Relaxed point defects in SnMg4Ge11Se24 (P312)

Each is one defect in a periodic cell, named by the atoms that it adds and removes. Nearby atoms may have rearranged, and its site needn't be the most stable one. Unless it was free, the lattice is the bulk crystal's, which may come from another functional.

Mg in place of one Ge atom (Ge32Mg13Se72Sn3, charge +2), loosely relaxed in r2SCAN+rVV10:
120
Lattice="9.7212 5.6125 0 0 11.2251 0 0 0 26.551" pbc="T T T"
Ge 3.186 1.897 1.148
Ge 6.437 7.533 1.124
Ge 9.664 13.139 1.129
Se 5.297 5.557 1.717
Se 2.218 7.483 1.733
Se 8.71 7.473 1.725
Se 5.298 9.494 1.74
Se 2.041 11.151 1.75
Se 8.521 11.16 1.706
Se 5.465 13.084 1.724
Se 8.533 15.107 1.734
Se 2.063 3.876 1.752
Se 4.316 3.828 4.832
Se 7.376 5.699 4.848
Se 0.781 5.838 4.784
Se 7.606 9.353 4.883
Se 7.382 13.337 4.868
Se 0.91 2.127 4.974
Se 4.07 7.884 4.969
Se 4.043 11.199 4.971
Ge 3.073 5.813 5.419
Se 0.913 9.613 5.542
Ge 6.33 11.302 5.465
Ge 9.451 5.972 6.04
Ge 6.305 4.067 6.299
Ge 9.689 9.693 6.263
Mg 3.149 2.009 6.523
Mg 6.318 7.528 6.558
Mg 9.419 13.136 6.795
Ge 3.166 9.493 6.871
Ge 2.991 5.741 7.795
Ge 6.436 11.093 7.839
Se 8.656 6.754 8.093
Se 1.811 3.731 8.174
Se 5.287 5.564 8.238
Se 8.745 10.876 8.303
Se 7.518 14.467 8.332
Se 1.929 7.76 8.43
Se 5.294 9.129 8.384
Se 2.675 11.399 8.37
Se 5.435 13.139 8.593
Mg 0.495 11.297 9.822
Se 4.491 3.836 11.579
Se 1.421 5.451 11.571
Se 7.959 5.465 11.619
Se 4.353 7.312 11.57
Se 1.245 9.458 11.647
Se 7.722 9.454 11.599
Se 4.681 11.036 11.617
Se 7.589 12.943 11.553
Se 1.145 1.79 11.66
Ge 0.147 7.373 12.072
Ge 6.651 7.411 12.083
Ge 3.474 12.999 12.116
Ge 3.41 5.523 13.295
Mg 3.473 9.255 13.343
Ge 6.62 11.116 13.344
Mg 6.636 14.831 13.312
Mg 0.137 3.722 13.354
Ge 0.143 11.142 13.492
Ge 0.175 7.417 14.449
Ge 6.646 7.373 14.461
Ge 3.401 13.021 14.489
Se 2.32 3.827 14.992
Se 5.405 5.439 14.982
Se 2.477 7.273 14.969
Se 8.94 7.314 15.037
Se 5.59 9.407 15.022
Se 2.192 11.061 15.035
Se 8.641 11.108 15.013
Se 5.708 12.873 15.008
Se 8.773 15.031 15.026
Se 1.081 2.037 18.15
Se 4.512 3.643 18.147
Se 0.944 5.516 18.139
Se 7.422 5.52 18.139
Se 4.315 7.647 18.147
Se 7.755 9.26 18.15
Se 4.184 11.13 18.136
Se 1.27 9.259 18.152
Se 7.556 13.263 18.151
Ge 3.248 5.589 18.645
Ge 0.006 11.207 18.649
Ge 6.488 11.205 18.646
Mg 0.014 7.46 19.844
Mg 6.493 7.461 19.844
Ge 3.237 9.334 19.849
Mg 3.256 13.075 19.844
Ge 6.477 14.955 19.85
Ge 9.72 9.333 19.851
Ge 3.243 5.607 21.021
Ge 0.002 11.212 21.024
Ge 6.484 11.216 21.024
Se 2.004 3.655 21.526
Se 5.557 5.475 21.527
Se 2.159 7.641 21.53
Se 8.641 7.637 21.53
Se 5.244 9.265 21.528
Se 2.318 11.084 21.522
Se 8.799 11.085 21.525
Se 5.402 13.253 21.529
Se 8.482 14.875 21.528
Se 0.908 1.906 24.739
Se 1.132 5.554 24.743
Se 7.611 5.561 24.734
Se 4.154 7.527 24.737
Se 1.089 9.493 24.743
Se 7.565 9.499 24.737
Se 4.358 11.174 24.739
Se 7.398 13.13 24.723
Se 4.323 3.879 24.756
Ge 3.183 1.898 25.33
Ge 6.437 7.514 25.309
Ge 9.675 13.122 25.312
Mg 6.449 3.769 26.501
Sn 9.681 5.638 26.504
Sn 3.202 5.655 26.501
Mg 3.201 9.392 26.515
Mg 9.679 9.384 26.507
Sn 6.434 11.26 26.488

Mg in place of one Ge atom (Ge32Mg13Se72Sn3, charge -2), relaxed in r2SCAN+rVV10:
120
Lattice="9.7212 5.6125 0 0 11.2251 0 0 0 26.551" pbc="T T T"
Mg 0.007 3.741 0
Sn 3.243 5.614 -0.001
Mg 3.249 9.351 0
Sn 0.004 11.224 0
Sn 6.482 11.224 0.001
Mg 6.486 14.965 0
Ge 3.237 1.879 1.187
Ge 6.481 7.49 1.185
Ge 9.719 13.107 1.186
Se 2.1 3.85 1.783
Se 5.339 5.513 1.772
Se 2.276 7.449 1.774
Se 8.758 7.447 1.774
Se 5.342 9.459 1.783
Se 2.1 11.125 1.772
Se 8.579 11.128 1.771
Se 5.515 13.06 1.775
Se 8.579 15.075 1.784
Se 1.064 2.041 4.995
Se 4.495 3.67 4.981
Se 0.933 5.545 4.98
Se 7.416 5.55 4.986
Se 4.306 7.665 4.986
Se 1.247 9.282 4.992
Se 7.731 9.28 4.99
Se 4.176 11.156 4.988
Se 7.546 13.269 4.988
Ge 3.237 5.612 5.494
Ge 9.713 5.608 5.525
Ge 6.477 11.222 5.515
Ge 6.478 3.747 6.706
Mg 0.007 7.479 6.7
Mg 6.484 7.482 6.702
Ge 3.228 9.355 6.712
Ge 9.714 9.354 6.71
Mg 3.247 13.096 6.697
Ge 3.239 5.619 7.868
Ge 9.72 5.617 7.903
Ge 6.479 11.234 7.891
Se 2.001 3.672 8.381
Se 5.547 5.49 8.38
Se 2.159 7.651 8.384
Se 8.635 7.657 8.39
Se 5.24 9.281 8.394
Se 2.316 11.108 8.39
Se 8.793 11.108 8.392
Se 5.393 13.27 8.39
Se 8.481 14.886 8.387
Se 1.003 1.835 11.482
Se 7.672 5.562 11.493
Se 1.061 9.461 11.499
Se 4.354 3.933 11.602
Se 1.238 5.479 11.588
Se 4.136 7.441 11.582
Se 7.515 9.516 11.59
Se 4.494 11.175 11.596
Se 7.444 12.997 11.586
Ge 3.24 1.901 12.093
Ge 0.033 7.458 12.082
Ge 6.449 7.453 12.091
Ge 3.237 5.626 13.242
Mg 0 3.639 13.278
Mg 9.712 5.613 13.272
Mg 3.157 9.401 13.273
Ge 6.472 11.215 13.302
Mg 6.566 15.013 13.267
Ge 6.49 7.526 14.457
Ge 3.274 13.081 14.462
Ge 9.689 13.08 14.45
Se 8.499 11.094 14.947
Se 2.185 3.896 14.957
Se 5.243 5.569 14.955
Se 2.286 7.353 14.951
Se 8.741 7.402 15.049
Se 5.346 9.536 14.965
Se 2.068 11.184 15.049
Se 5.59 13.017 14.952
Se 8.632 15.054 15.061
Se 1.062 2.054 18.16
Se 4.493 3.663 18.157
Se 0.927 5.532 18.159
Se 7.407 5.534 18.16
Se 4.295 7.662 18.153
Se 1.253 9.275 18.158
Se 7.734 9.284 18.166
Se 4.175 11.144 18.164
Se 7.533 13.274 18.168
Ge 9.716 5.61 18.646
Ge 3.233 5.606 18.657
Ge 6.475 11.221 18.68
Ge 6.474 3.745 19.841
Mg 6.484 7.483 19.847
Ge 9.709 9.35 19.842
Ge 3.23 9.359 19.836
Mg 3.248 13.093 19.85
Mg 0.004 7.478 19.851
Ge 3.239 5.616 21.034
Ge 9.715 5.62 21.024
Ge 6.479 11.227 21.054
Se 2.009 3.663 21.56
Se 5.548 5.497 21.561
Se 2.149 7.645 21.561
Se 8.623 7.642 21.564
Se 5.245 9.271 21.563
Se 2.302 11.109 21.555
Se 8.791 11.104 21.568
Se 5.388 13.258 21.57
Se 8.493 14.888 21.556
Se 0.959 1.877 24.77
Se 4.366 3.847 24.782
Se 1.167 5.529 24.774
Se 7.65 5.527 24.773
Se 4.201 7.489 24.768
Se 1.129 9.462 24.78
Se 7.61 9.461 24.78
Se 4.408 11.138 24.773
Se 7.439 13.101 24.77
Ge 6.478 7.478 25.364
Ge 3.235 13.088 25.366
Ge 9.715 13.094 25.365

Mg in place of one Ge atom (Ge32Mg13Se72Sn3, charge +1, atomic moments summing to 0.7 μB), loosely relaxed in r2SCAN+rVV10:
120
Lattice="9.7212 5.6125 0 0 11.2251 0 0 0 26.551" pbc="T T T"
Ge 3.187 1.896 1.144
Ge 6.435 7.526 1.122
Ge 9.663 13.13 1.127
Se 2.049 3.87 1.738
Se 5.288 5.551 1.707
Se 2.216 7.48 1.728
Se 8.707 7.476 1.723
Se 5.289 9.486 1.729
Se 2.037 11.15 1.731
Se 8.516 11.152 1.695
Se 5.465 13.088 1.722
Se 8.526 15.095 1.729
Se 0.784 5.803 4.81
Se 0.917 2.101 4.944
Se 4.31 3.786 4.864
Se 7.37 5.695 4.857
Se 4.065 7.839 4.942
Se 7.593 9.361 4.9
Se 7.393 13.33 4.86
Se 4.038 11.216 4.972
Ge 3.074 5.791 5.439
Se 0.887 9.592 5.546
Ge 6.318 11.309 5.481
Ge 9.458 5.965 6.03
Ge 6.306 4.062 6.288
Ge 9.694 9.646 6.298
Mg 6.291 7.538 6.542
Mg 3.123 1.974 6.555
Mg 9.423 13.122 6.799
Ge 3.16 9.499 6.911
Ge 2.992 5.719 7.818
Ge 6.45 11.088 7.855
Se 8.655 6.799 8.067
Se 1.835 3.7 8.21
Se 5.299 5.572 8.226
Se 8.753 10.907 8.321
Se 7.517 14.464 8.316
Se 5.335 9.122 8.411
Se 2.657 11.4 8.419
Se 1.933 7.734 8.451
Se 5.454 13.144 8.594
Mg 0.45 11.318 9.828
Se 1.166 1.816 11.611
Se 4.502 3.852 11.573
Se 1.413 5.448 11.569
Se 7.913 5.474 11.557
Se 4.334 7.336 11.559
Se 1.241 9.434 11.584
Se 7.719 9.459 11.589
Se 4.686 11.048 11.605
Se 7.584 12.948 11.551
Ge 0.146 7.379 12.054
Ge 6.64 7.417 12.054
Ge 3.48 13.013 12.102
Mg 0.137 3.705 13.337
Ge 3.412 5.54 13.265
Mg 3.448 9.284 13.321
Ge 6.621 11.134 13.334
Mg 6.66 14.86 13.292
Ge 0.144 11.158 13.482
Ge 0.176 7.429 14.428
Ge 6.643 7.399 14.43
Ge 3.413 13.031 14.475
Se 2.325 3.837 14.972
Se 5.408 5.458 14.955
Se 2.48 7.285 14.95
Se 8.92 7.341 15.045
Se 5.578 9.427 15
Se 2.216 11.08 15.044
Se 8.65 11.111 14.986
Se 5.721 12.904 14.996
Se 8.771 15.026 15.031
Se 0.953 5.519 18.149
Se 1.085 2.038 18.171
Se 4.522 3.649 18.163
Se 7.432 5.521 18.152
Se 4.322 7.653 18.165
Se 1.281 9.256 18.16
Se 7.762 9.265 18.165
Se 4.196 11.131 18.156
Se 7.562 13.264 18.172
Ge 3.256 5.594 18.655
Ge 0.017 11.203 18.655
Ge 6.497 11.208 18.671
Ge 0.004 3.73 19.86
Mg 0.021 7.462 19.853
Mg 6.502 7.465 19.852
Ge 3.242 9.344 19.86
Mg 3.264 13.076 19.854
Ge 6.488 14.957 19.86
Ge 3.251 5.605 21.028
Ge 0.016 11.217 21.028
Ge 6.492 11.22 21.044
Se 2.013 3.653 21.54
Se 5.565 5.48 21.541
Se 2.166 7.64 21.539
Se 8.649 7.639 21.54
Se 5.253 9.265 21.543
Se 2.327 11.092 21.545
Se 8.808 11.091 21.548
Se 5.405 13.256 21.546
Se 8.496 14.88 21.54
Se 0.907 1.895 24.736
Se 1.125 5.547 24.736
Se 7.603 5.547 24.729
Se 4.15 7.516 24.732
Se 1.077 9.485 24.744
Se 7.552 9.49 24.738
Se 4.352 11.162 24.73
Se 7.393 13.126 24.723
Se 4.311 3.872 24.756
Ge 3.181 1.887 25.327
Ge 6.43 7.5 25.308
Ge 9.668 13.113 25.312
Mg 6.44 3.764 26.499
Sn 3.19 5.648 26.501
Sn 9.669 5.632 26.506
Mg 3.193 9.382 26.506
Mg 9.673 9.377 26.498
Sn 6.421 11.257 26.491

Mg in place of one Ge atom (Ge32Mg13Se72Sn3, charge -1, atomic moments summing to 0.7 μB), relaxed in r2SCAN+rVV10:
120
Lattice="9.7212 5.6125 0 0 11.2251 0 0 0 26.551" pbc="T T T"
Mg 0.007 3.741 0
Sn 3.244 5.614 -0.001
Mg 3.249 9.352 -0.001
Sn 0.005 11.224 0
Sn 6.483 11.223 0.001
Mg 6.487 14.965 -0.001
Ge 3.238 1.878 1.186
Ge 6.481 7.49 1.183
Ge 9.72 13.107 1.184
Se 2.102 3.85 1.778
Se 5.339 5.513 1.768
Se 2.276 7.449 1.768
Se 8.758 7.447 1.768
Se 5.343 9.459 1.779
Se 2.1 11.125 1.767
Se 8.579 11.129 1.766
Se 5.517 13.06 1.769
Se 8.581 15.075 1.779
Se 1.061 2.047 5.007
Se 4.498 3.67 4.991
Se 0.931 5.544 4.988
Se 7.415 5.546 4.994
Se 4.306 7.668 4.99
Se 1.251 9.282 5.001
Se 7.734 9.279 4.999
Se 4.175 11.153 4.999
Se 7.544 13.272 4.997
Ge 3.237 5.614 5.491
Ge 9.715 5.609 5.523
Ge 6.478 11.221 5.516
Ge 6.478 3.745 6.698
Mg 0.006 7.479 6.697
Mg 6.483 7.482 6.699
Ge 3.229 9.352 6.705
Ge 9.713 9.358 6.705
Mg 3.247 13.096 6.698
Ge -0.001 0.004 7.899
Ge 3.236 5.618 7.864
Ge 6.48 11.234 7.892
Se 1.999 3.671 8.38
Se 5.546 5.485 8.372
Se 2.157 7.651 8.381
Se 8.634 7.657 8.386
Se 5.239 9.282 8.392
Se 2.316 11.101 8.388
Se 8.794 11.105 8.393
Se 5.393 13.271 8.392
Se 8.48 14.887 8.385
Se 0.988 1.838 11.49
Se 7.67 5.553 11.507
Se 1.07 9.462 11.51
Se 4.345 3.927 11.605
Se 1.239 5.487 11.593
Se 4.142 7.443 11.597
Se 7.511 9.515 11.587
Se 4.493 11.182 11.588
Se 7.451 12.989 11.587
Ge 3.226 1.898 12.08
Ge 0.036 7.464 12.068
Ge 6.456 7.451 12.073
Ge 3.238 5.622 13.248
Mg 0.007 3.643 13.277
Mg 9.716 5.616 13.273
Mg 3.168 9.401 13.275
Ge 6.463 11.218 13.297
Mg 6.557 15.008 13.265
Ge 6.495 7.524 14.473
Ge 3.27 13.073 14.47
Ge 9.688 13.093 14.471
Se 8.502 11.104 14.932
Se 5.586 13.018 14.949
Se 2.197 3.893 14.959
Se 5.242 5.575 14.959
Se 2.282 7.35 14.955
Se 8.746 7.408 15.038
Se 5.35 9.531 14.957
Se 2.07 11.174 15.047
Se 8.618 15.062 15.048
Se 1.06 2.055 18.161
Se 4.497 3.663 18.156
Se 0.927 5.532 18.159
Se 7.408 5.533 18.161
Se 4.294 7.663 18.155
Se 1.258 9.277 18.162
Se 7.736 9.288 18.174
Se 4.173 11.145 18.166
Se 7.532 13.274 18.172
Ge 9.716 5.61 18.649
Ge 3.234 5.605 18.658
Ge 6.472 11.222 18.687
Ge 6.472 3.743 19.847
Mg 6.483 7.483 19.849
Ge 9.709 9.349 19.849
Ge 3.233 9.359 19.844
Mg 0.003 7.478 19.851
Mg 3.247 13.093 19.851
Ge 3.24 5.617 21.033
Ge 9.718 5.619 21.025
Ge 6.478 11.225 21.059
Se 2.006 3.664 21.55
Se 2.306 11.105 21.546
Se 8.488 14.89 21.545
Se 5.551 5.495 21.551
Se 2.151 7.648 21.551
Se 8.626 7.645 21.556
Se 5.242 9.269 21.559
Se 8.793 11.101 21.559
Se 5.389 13.26 21.561
Se 0.957 1.876 24.773
Se 4.365 3.846 24.787
Se 1.168 5.531 24.779
Se 7.652 5.529 24.779
Se 4.2 7.488 24.772
Se 1.129 9.462 24.784
Se 7.61 9.462 24.784
Se 4.409 11.14 24.779
Se 7.438 13.099 24.774
Ge 6.477 7.479 25.364
Ge 3.233 13.089 25.367
Ge 9.714 13.094 25.365

Mg in place of one Se atom (Ge33Mg13Se71Sn3, charge +2), loosely relaxed in r2SCAN+rVV10:
120
Lattice="9.7212 5.6125 0 0 11.2251 0 0 0 26.551" pbc="T T T"
Mg 0.014 3.656 0.003
Sn 3.251 5.524 0.012
Mg 3.254 9.265 -0.001
Sn 0.011 11.135 0.014
Sn 6.49 11.136 0.014
Mg 6.492 14.878 0.001
Ge 0.006 7.41 1.187
Ge 6.485 7.409 1.19
Ge 3.247 13.022 1.191
Se 2.108 3.769 1.78
Se 5.347 5.429 1.765
Se 2.286 7.367 1.764
Se 8.765 7.367 1.766
Se 5.349 9.382 1.78
Se 2.108 11.043 1.766
Se 8.588 11.045 1.765
Se 5.528 12.98 1.766
Se 8.587 14.993 1.778
Se 1.081 2.107 4.983
Se 4.529 3.715 4.984
Se 0.959 5.584 4.993
Se 7.438 5.583 4.982
Se 4.324 7.712 4.982
Se 1.286 9.331 4.999
Se 7.768 9.331 4.99
Se 4.201 11.199 4.971
Se 7.565 13.333 4.996
Ge 0.02 0.051 5.488
Ge 3.265 5.655 5.488
Ge 6.504 11.274 5.488
Mg 3.278 1.926 6.655
Ge 0.015 3.796 6.669
Ge 6.498 3.804 6.668
Mg 0.037 7.541 6.682
Mg 6.514 7.539 6.665
Ge 3.273 9.417 6.652
Ge 0.024 0.071 7.862
Ge 3.281 5.673 7.863
Ge 6.513 11.291 7.862
Se 2.345 11.167 8.347
Se 2.036 3.717 8.357
Se 5.596 5.551 8.372
Se 2.203 7.715 8.37
Se 8.656 7.718 8.372
Se 5.276 9.336 8.358
Se 8.829 11.164 8.375
Se 5.424 13.326 8.362
Se 8.51 14.955 8.383
Se 1.446 5.714 11.389
Se 1.2 9.479 11.362
Se 4.448 11.24 11.441
Se 0.972 1.844 11.465
Se 4.345 3.993 11.483
Se 4.503 7.562 11.521
Se 7.441 13.084 11.506
Se 7.801 5.657 11.585
Se 7.601 9.622 11.57
Ge 3.258 1.972 12.049
Ge 0.023 7.511 12.012
Ge 6.715 7.6 12.483
Mg 0.191 4.008 12.918
Ge 0.209 11.063 12.901
Ge 3.466 5.936 13.001
Ge 6.352 11.244 13.103
Mg 6.506 3.806 13.205
Mg 3.321 9.407 13.203
Ge 3.213 1.874 14.425
Ge 0.11 7.565 14.391
Se 5.219 5.621 14.821
Se 8.692 15.222 14.823
Se 1.966 3.811 14.945
Se 2.41 7.403 14.864
Ge 6.758 7.571 14.935
Se 5.389 9.614 14.869
Se 1.895 11.188 14.851
Se 8.574 11.2 14.875
Se 5.541 13.013 14.891
Mg 9.648 9.39 16.538
Se 4.373 3.543 18.149
Se 0.923 1.935 18.229
Se 7.262 5.436 18.16
Se 4.194 7.563 18.174
Se 1.123 9.17 18.17
Se 7.608 9.189 18.23
Se 4.034 11.049 18.153
Se 7.431 13.194 18.168
Se 0.831 5.49 18.292
Ge 3.173 5.493 18.69
Ge 6.332 11.166 18.655
Ge 9.549 16.696 18.679
Mg 6.327 7.309 19.922
Ge 3.099 9.237 19.882
Mg 3.171 12.982 19.897
Mg 9.563 13.049 19.946
Ge 6.337 14.849 19.89
Ge 9.589 9.24 20.114
Ge 6.349 11.107 21.039
Ge 3.113 5.511 21.072
Ge 9.6 16.741 21.059
Se 1.916 3.536 21.619
Se 5.419 5.355 21.591
Se 2.03 7.543 21.58
Se 8.476 7.524 21.623
Se 5.114 9.164 21.553
Se 2.191 10.995 21.551
Se 8.646 11.036 21.625
Se 5.291 13.145 21.576
Se 8.34 14.814 21.598
Se 0.965 1.78 24.775
Se 4.365 3.761 24.787
Se 1.178 5.443 24.78
Se 7.656 5.445 24.784
Se 4.205 7.392 24.767
Se 1.126 9.377 24.784
Se 7.607 9.376 24.792
Se 4.417 11.054 24.779
Se 7.449 13.005 24.769
Ge 0.002 7.393 25.369
Ge 6.478 7.393 25.373
Ge 3.24 13.002 25.373

Mg in place of one Se atom (Ge33Mg13Se71Sn3, charge -2), loosely relaxed in r2SCAN+rVV10:
120
Lattice="9.7212 5.6125 0 0 11.2251 0 0 0 26.551" pbc="T T T"
Sn 3.207 5.538 0.001
Mg 3.204 9.278 0.007
Mg 9.684 9.275 0.002
Sn 6.445 11.148 0.009
Mg 6.446 14.891 0.022
Sn 9.689 16.757 0.005
Ge 6.443 7.42 1.192
Ge 3.206 13.037 1.185
Ge 9.679 13.034 1.193
Se 2.067 3.784 1.774
Se 5.3 5.449 1.779
Se 2.239 7.385 1.766
Se 8.721 7.382 1.769
Se 5.307 9.393 1.782
Se 2.07 11.063 1.77
Se 8.545 11.055 1.769
Se 5.481 12.997 1.776
Se 8.553 15.007 1.793
Se 1.108 2.164 4.927
Se 4.488 3.784 4.909
Se 0.94 5.681 4.918
Se 7.448 5.688 4.909
Se 4.321 7.782 4.926
Se 7.743 9.379 4.939
Se 4.207 11.278 4.931
Se 7.572 13.372 4.893
Se 1.274 9.401 4.951
Ge 0.017 0.126 5.437
Ge 3.249 5.73 5.414
Ge 6.513 11.344 5.438
Mg 3.289 2.016 6.623
Ge 0.013 3.878 6.607
Ge 6.493 3.879 6.633
Mg 0.008 7.624 6.624
Mg 6.507 7.596 6.631
Ge 3.267 9.494 6.638
Ge 0.041 0.13 7.81
Ge 3.278 5.78 7.784
Ge 6.503 11.375 7.813
Se 2.033 3.839 8.29
Se 5.569 5.658 8.329
Se 2.185 7.806 8.313
Se 8.678 7.784 8.307
Se 5.296 9.405 8.319
Se 2.363 11.262 8.297
Se 8.82 11.25 8.307
Se 8.553 15.023 8.347
Se 5.409 13.387 8.351
Se 1.241 2.175 11.213
Se 7.815 5.804 11.347
Se 1.54 5.995 11.447
Se 1.334 9.816 11.527
Se 4.74 11.429 11.536
Se 4.501 4.156 11.587
Se 4.593 7.791 11.562
Se 7.781 9.779 11.584
Se 7.649 13.295 11.552
Ge 3.424 2.093 12.116
Ge 0.187 7.834 12.148
Ge 6.865 7.729 12.395
Ge 0.134 0.404 12.743
Mg 0.361 4.167 12.902
Ge 3.609 6.128 13.02
Mg 6.709 3.991 13.238
Mg 3.539 9.605 13.27
Ge 6.68 11.453 13.323
Ge 3.378 1.975 14.492
Ge 0.211 7.783 14.526
Ge 7.057 7.643 14.834
Se 5.42 5.784 14.852
Se 2.544 7.462 14.934
Se 8.735 11.361 14.922
Se 5.71 13.281 14.95
Se 5.707 9.68 14.951
Se 1.688 3.551 15.082
Se 2.504 11.136 15.114
Se 8.705 15.341 15.103
Mg 0.234 1.177 15.431
Se 0.724 1.603 18.019
Se 4.211 3.402 18.237
Se 0.716 5.34 18.172
Se 1.011 8.936 18.249
Se 7.428 9.022 18.168
Se 7.134 5.231 18.276
Se 4.115 7.393 18.265
Se 3.91 10.885 18.276
Se 7.282 13.006 18.27
Ge 2.978 5.366 18.751
Ge 6.218 10.943 18.75
Ge 9.44 16.464 18.761
Mg 6.285 7.236 19.936
Ge 3.009 9.077 19.927
Mg 9.49 12.78 19.94
Mg 2.98 12.861 19.908
Ge 9.436 9.149 19.954
Ge 6.205 14.673 19.961
Ge 3.019 5.337 21.128
Ge 6.254 10.981 21.123
Ge 9.454 16.575 21.129
Se 5.337 5.257 21.62
Se 1.933 7.38 21.638
Se 5.026 9.027 21.64
Se 2.059 10.876 21.581
Se 5.123 12.996 21.638
Se 8.27 14.589 21.631
Se 1.851 3.394 21.691
Se 8.344 7.33 21.688
Se 8.539 10.91 21.692
Se 0.911 1.787 24.779
Se 4.326 3.765 24.803
Se 1.116 5.44 24.792
Se 7.595 5.432 24.808
Se 4.156 7.405 24.787
Se 1.084 9.368 24.794
Se 7.558 9.378 24.795
Se 4.356 11.053 24.796
Se 7.386 13.018 24.799
Ge 6.434 7.395 25.376
Ge 3.189 13.011 25.369
Ge 9.667 13.006 25.377

Mg in place of one Se atom (Ge33Mg13Se71Sn3, charge -1, atomic moments summing to 0.7 μB), loosely relaxed in r2SCAN+rVV10:
120
Lattice="9.7212 5.6125 0 0 11.2251 0 0 0 26.551" pbc="T T T"
Sn 3.202 5.534 0
Mg 3.2 9.276 0.006
Mg 9.68 9.275 0.006
Sn 6.44 11.144 0.005
Mg 6.439 14.888 0.016
Sn 9.685 16.757 0.002
Ge 6.437 7.42 1.189
Ge 3.201 13.034 1.186
Ge 9.675 13.034 1.189
Se 2.064 3.782 1.78
Se 5.295 5.448 1.776
Se 2.235 7.381 1.765
Se 8.716 7.378 1.77
Se 5.302 9.393 1.783
Se 2.06 11.061 1.771
Se 8.536 11.059 1.772
Se 5.478 12.991 1.775
Se 8.546 15.007 1.788
Se 1.094 2.17 4.929
Se 4.517 3.783 4.938
Se 0.953 5.67 4.925
Se 7.438 5.666 4.934
Se 4.328 7.789 4.928
Se 7.755 9.396 4.949
Se 4.204 11.279 4.934
Se 7.565 13.398 4.936
Se 1.28 9.399 4.95
Ge 0.023 0.123 5.439
Ge 3.261 5.736 5.418
Ge 6.507 11.349 5.452
Mg 3.276 2.009 6.631
Ge 0.016 3.877 6.624
Ge 6.499 3.881 6.637
Mg 0.031 7.615 6.633
Mg 6.512 7.614 6.635
Ge 3.268 9.497 6.629
Ge 0.039 0.137 7.81
Ge 3.281 5.776 7.788
Ge 6.514 11.375 7.826
Se 2.036 3.837 8.302
Se 5.585 5.639 8.314
Se 2.203 7.809 8.32
Se 8.679 7.787 8.319
Se 5.285 9.419 8.328
Se 2.36 11.249 8.303
Se 8.829 11.25 8.32
Se 5.427 13.408 8.339
Se 8.529 15.023 8.328
Se 1.246 2.168 11.217
Se 7.816 5.811 11.343
Se 1.544 5.992 11.445
Se 1.328 9.817 11.528
Se 4.504 4.16 11.6
Se 4.589 7.793 11.558
Se 7.773 9.795 11.591
Se 4.742 11.43 11.551
Se 7.646 13.294 11.559
Ge 3.422 2.094 12.128
Ge 0.188 7.831 12.149
Ge 6.863 7.735 12.387
Ge 0.129 0.401 12.751
Mg 0.364 4.164 12.898
Ge 3.609 6.13 13.012
Mg 6.715 3.994 13.244
Mg 3.524 9.601 13.278
Ge 6.678 11.454 13.328
Ge 3.377 1.969 14.504
Ge 0.212 7.778 14.527
Se 5.415 5.785 14.845
Ge 7.052 7.647 14.824
Se 2.549 7.444 14.931
Se 5.696 9.684 14.943
Se 8.73 11.355 14.914
Se 5.717 13.27 14.948
Se 1.696 3.558 15.079
Se 2.486 11.138 15.126
Se 8.711 15.34 15.101
Mg 0.222 1.199 15.44
Se 0.729 1.623 18.046
Se 4.22 3.4 18.223
Se 0.707 5.317 18.193
Se 1.023 8.942 18.242
Se 7.462 9.028 18.195
Se 7.14 5.233 18.267
Se 4.106 7.393 18.253
Se 3.919 10.87 18.259
Se 7.289 13.009 18.26
Ge 2.986 5.358 18.742
Ge 6.222 10.95 18.742
Ge 9.445 16.464 18.758
Mg 6.276 7.225 19.931
Ge 3.014 9.074 19.93
Mg 2.991 12.846 19.891
Mg 9.492 12.799 19.935
Ge 6.211 14.673 19.946
Ge 9.435 9.159 19.956
Ge 3.02 5.339 21.117
Ge 6.249 10.979 21.115
Ge 9.461 16.578 21.125
Se 1.823 3.388 21.645
Se 5.336 5.24 21.61
Se 1.935 7.378 21.631
Se 5.029 9.024 21.633
Se 2.066 10.868 21.576
Se 5.127 12.998 21.626
Se 8.262 14.601 21.628
Se 8.362 7.354 21.661
Se 8.546 10.898 21.666
Se 0.904 1.787 24.782
Se 4.317 3.761 24.8
Se 1.113 5.439 24.792
Se 7.595 5.433 24.805
Se 4.149 7.401 24.785
Se 1.077 9.371 24.793
Se 7.555 9.375 24.797
Se 4.353 11.05 24.794
Se 7.381 13.014 24.793
Ge 6.427 7.394 25.373
Ge 3.183 13.007 25.37
Ge 9.663 13.006 25.372
